Crystal record: LaAl2C2 (P-3m1)

The starting structure is a guess, made by putting other elements into a known structure and scaling its cell.

How was it computed?
r2SCAN: meta-GGA DFT (our DFT code), gave the structure
HSE06: hybrid DFT (our DFT code), relaxed for itself

Computing times, on virtual CPUs of a shared AMD EPYC server
Method | k-points | One run
r2SCAN (our DFT code) | 12×12×6 | 26 s on 1 CPU
rMS-RPBEl (VASP) | 12×12×6 | not given
r2SCAN+D3(BJ) (GPAW) | 12×12×6 | not given
HSE06 (our DFT code) | 10×10×5 | 39 s on 2 CPUs
One run is the wall time to compute the 5-atom cell from scratch, at fixed geometry with those k-points, plus any analysis of its bands, orbitals and charges, which differs between methods.

The formation energy's elemental references include diamond-cubic C. The plasma energy is the unscreened one, from the bands' slopes on the Fermi surface, which was sampled on a fine grid of its own, and not on the k-mesh. It is not the plasmon's energy, which is shifted by transitions between bands. Among metals that have been measured, Drude fits to optical data mostly come within 10% of such values for simple and noble metals. They are up to about 40% lower for transition metals and their compounds, and lower still for strongly correlated ones. The mean over directions is a root mean square, and can be far from the value in any one direction: here the values in the basal plane and along c differ by a factor of up to 4.3. The resistivity is only the part that phonons cause in a perfect, ordered crystal, by the Boltzmann equation with harmonic phonons and no thermal expansion. In tests, half of 74 compounds measured 1.1 to 2 times r2SCAN's value, or 1.2 to 2.1 times PBEsol's, in part from their defects. A quarter measured more, carbides often several times as much, and a few about a third less than was computed. The mean over directions is the inverse of the mean conductivity, and is near a polycrystal's value. HSE06 tends to make a metal's bands too wide and its moments too large, so a GGA is often nearer to measurement.

Where are the atoms?
data_LaAl2C2
_symmetry_space_group_name_H-M 'P-3m1'
_symmetry_Int_Tables_number 164
_cell_length_a 3.5
_cell_length_b 3.5
_cell_length_c 6.602
_cell_angle_alpha 90
_cell_angle_beta 90
_cell_angle_gamma 120
loop_
_atom_site_label
_atom_site_fract_x
_atom_site_fract_y
_atom_site_fract_z
C1 0.6667 0.3333 0.3047
Al1 0.3333 0.6667 0.3714
La1 0 0 0

What is known of its stability?
At 0 K, r2SCAN finds no imaginary vibration in a supercell of 160 atoms.

What does the calculation predict?
Property | r2SCAN | HSE06
Formation energy (eV/atom) | −0.403 | −0.332
Volume per atom (Å³) | 14.01 | 13.88
Resistivity from phonons at 300 K (mean over directions), in μΩ cm | 25.5 | n/a
Drude plasma energy (mean over directions), in eV | 4.50 | n/a

It has no band gap in r2SCAN. It has none in HSE06 either. PBEsol in our DFT code disagrees on the resistivity from phonons at 300 K (mean over directions), giving 17.9 μΩ cm.